Relaxed surfaces of NiAlPt6 (Fm-3m)

Miller indices refer to the conventional cell with roughly a = 7.7 Å. A slab's termination, or an adsorbate's site, needn't be the most stable one. Unless it was free, the lattice is the bulk crystal's, which may come from another functional.

A (111) slab (4 Al, 4 Ni and 24 Pt atoms, net moment 5.6 μB), relaxed in RPBE with the first 16 atoms held:
32
Lattice="5.551 0 0 -2.7755 4.8073 0 0 0 30.0861" pbc="T T F"
Al 0 0 11.643
Pt 2.775 0 11.643
Pt -1.388 2.404 11.643
Pt 1.388 2.404 11.643
Pt 1.388 0.801 13.91
Pt 4.163 0.801 13.91
Ni 0 3.205 13.91
Pt 2.775 3.205 13.91
Pt 0 1.602 16.176
Al 2.775 1.602 16.176
Pt -1.388 4.006 16.176
Pt 1.388 4.006 16.176
Ni 0 0 18.443
Pt 2.775 0 18.443
Pt -1.388 2.404 18.443
Pt 1.388 2.404 18.443
Pt 1.402 0.81 7.114
Pt 4.149 0.81 7.114
Pt 2.775 3.188 7.114
Al 0 3.205 7.184
Pt 0 1.602 9.392
Ni 2.775 1.602 9.361
Pt -1.388 4.006 9.392
Pt 1.388 4.006 9.392
Pt 1.385 0.8 20.687
Pt 4.166 0.8 20.687
Pt 2.775 3.208 20.687
Al 0 3.205 20.767
Ni 2.775 1.602 22.872
Pt 0 1.626 22.953
Pt -1.367 3.994 22.953
Pt 1.367 3.994 22.953

A (111) slab with H added as an adsorbate (4 Al, 1 H, 4 Ni and 24 Pt atoms, net moment 5.8 μB), relaxed in RPBE with the first 24 atoms held:
33
Lattice="5.551 0 0 -2.7755 4.8073 0 0 0 30.0861" pbc="T T F"
Pt 0 1.626 5.883
Pt -1.367 3.994 5.883
Pt 1.367 3.994 5.883
Ni 2.775 1.602 5.964
Pt 1.385 0.8 8.149
Pt 4.166 0.8 8.149
Al 0 3.205 8.069
Pt 2.775 3.208 8.149
Ni 0 0 10.393
Pt 2.775 0 10.393
Pt -1.388 2.404 10.393
Pt 1.388 2.404 10.393
Pt 0 1.602 12.66
Al 2.775 1.602 12.66
Pt -1.388 4.006 12.66
Pt 1.388 4.006 12.66
Pt 1.388 0.801 14.926
Pt 4.163 0.801 14.926
Ni 0 3.205 14.926
Pt 2.775 3.205 14.926
Al 0 0 17.193
Pt 2.775 0 17.193
Pt -1.388 2.404 17.193
Pt 1.388 2.404 17.193
Pt -0.013 1.599 19.445
Pt -1.384 4.02 19.445
Pt 1.398 3.996 19.445
Ni 2.775 1.602 19.484
Al 0 3.205 21.649
Pt 4.07 0.728 21.766
Pt 1.371 0.918 21.766
Pt 2.885 3.161 21.766
H 0 0 22.596

A (111) slab with H added as an adsorbate (4 Al, 1 H, 4 Ni and 24 Pt atoms, net moment 5.8 μB), relaxed in RPBE with the first 24 atoms held:
33
Lattice="5.551 0 0 -2.7755 4.8073 0 0 0 30.0861" pbc="T T F"
Pt 1.402 0.81 5.864
Pt 4.149 0.81 5.864
Al 0 3.205 5.934
Pt 2.775 3.188 5.864
Pt 0 1.602 8.142
Ni 2.775 1.602 8.111
Pt -1.388 4.006 8.142
Pt 1.388 4.006 8.142
Al 0 0 10.393
Pt 2.775 0 10.393
Pt -1.388 2.404 10.393
Pt 1.388 2.404 10.393
Pt 1.388 0.801 12.66
Pt 4.163 0.801 12.66
Ni 0 3.205 12.66
Pt 2.775 3.205 12.66
Pt 0 1.602 14.926
Al 2.775 1.602 14.926
Pt -1.388 4.006 14.926
Pt 1.388 4.006 14.926
Ni 0 0 17.193
Pt 2.775 0 17.193
Pt -1.388 2.404 17.193
Pt 1.388 2.404 17.193
Pt 4.167 0.796 19.431
Pt 2.777 3.208 19.432
Pt 1.386 0.8 19.462
Al -0.027 3.189 19.516
Ni 2.711 1.566 21.642
Pt 1.297 3.951 21.675
Pt -0.039 1.565 21.759
Pt -1.438 3.994 21.76
H 4.112 2.375 22.593

A (111) slab with H added as an adsorbate (4 Al, 1 H, 4 Ni and 24 Pt atoms, net moment 6.4 μB), relaxed in RPBE with the first 24 atoms held:
33
Lattice="5.551 0 0 -2.7755 4.8073 0 0 0 30.0861" pbc="T T F"
Pt 0 1.626 5.883
Pt -1.367 3.994 5.883
Pt 1.367 3.994 5.883
Ni 2.775 1.602 5.964
Pt 1.385 0.8 8.149
Pt 4.166 0.8 8.149
Al 0 3.205 8.069
Pt 2.775 3.208 8.149
Ni 0 0 10.393
Pt 2.775 0 10.393
Pt -1.388 2.404 10.393
Pt 1.388 2.404 10.393
Pt 0 1.602 12.66
Al 2.775 1.602 12.66
Pt -1.388 4.006 12.66
Pt 1.388 4.006 12.66
Pt 1.388 0.801 14.926
Pt 4.163 0.801 14.926
Ni 0 3.205 14.926
Pt 2.775 3.205 14.926
Al 0 0 17.193
Pt 2.775 0 17.193
Pt -1.388 2.404 17.193
Pt 1.388 2.404 17.193
Pt 0.01 1.598 19.447
Pt -1.396 4 19.447
Pt 1.386 4.017 19.447
Ni 2.775 1.602 19.473
Al 0 3.205 21.64
Pt 1.415 0.744 21.767
Pt 4.199 0.853 21.767
Pt 2.712 3.21 21.767
H 2.775 1.602 22.698

A (111) slab with OH added as an adsorbate (4 Al, 1 H, 4 Ni, 1 O and 24 Pt atoms, net moment 6.5 μB), relaxed in RPBE with the first 24 atoms held:
34
Lattice="5.551 0 0 -2.7755 4.8073 0 0 0 30.0861" pbc="T T F"
Pt 0 1.626 5.883
Pt -1.367 3.994 5.883
Pt 1.367 3.994 5.883
Ni 2.775 1.602 5.964
Pt 1.385 0.8 8.149
Pt 4.166 0.8 8.149
Al 0 3.205 8.069
Pt 2.775 3.208 8.149
Ni 0 0 10.393
Pt 2.775 0 10.393
Pt -1.388 2.404 10.393
Pt 1.388 2.404 10.393
Pt 0 1.602 12.66
Al 2.775 1.602 12.66
Pt -1.388 4.006 12.66
Pt 1.388 4.006 12.66
Pt 1.388 0.801 14.926
Pt 4.163 0.801 14.926
Ni 0 3.205 14.926
Pt 2.775 3.205 14.926
Al 0 0 17.193
Pt 2.775 0 17.193
Pt -1.388 2.404 17.193
Pt 1.388 2.404 17.193
Pt 0 1.613 19.428
Pt -1.381 4.004 19.432
Pt 1.379 4.003 19.433
Ni 2.775 1.608 19.452
Pt 1.407 0.825 21.662
Pt 4.145 0.829 21.659
Pt 2.774 3.2 21.667
Al -0.002 3.204 22.19
O -0.007 3.134 23.936
H 0.193 3.913 24.476

A (111) slab (4 Al, 4 Ni and 24 Pt atoms, net moment 6.2 μB), relaxed in RPBE with the first 24 atoms held:
32
Lattice="5.551 0 0 -2.7755 4.8073 0 0 0 30.0861" pbc="T T F"
Pt 0 1.626 5.883
Pt -1.367 3.994 5.883
Pt 1.367 3.994 5.883
Ni 2.775 1.602 5.964
Pt 1.385 0.8 8.149
Pt 4.166 0.8 8.149
Al 0 3.205 8.069
Pt 2.775 3.208 8.149
Ni 0 0 10.393
Pt 2.775 0 10.393
Pt -1.388 2.404 10.393
Pt 1.388 2.404 10.393
Pt 0 1.602 12.66
Al 2.775 1.602 12.66
Pt -1.388 4.006 12.66
Pt 1.388 4.006 12.66
Pt 1.388 0.801 14.926
Pt 4.163 0.801 14.926
Ni 0 3.205 14.926
Pt 2.775 3.205 14.926
Al 0 0 17.193
Pt 2.775 0 17.193
Pt -1.388 2.404 17.193
Pt 1.388 2.404 17.193
Pt 0.001 1.601 19.442
Pt -1.389 4.005 19.442
Pt 1.388 4.007 19.442
Ni 2.775 1.602 19.477
Pt 1.407 0.803 21.717
Pt 4.152 0.817 21.717
Al 0 3.205 21.652
Pt 2.768 3.187 21.718
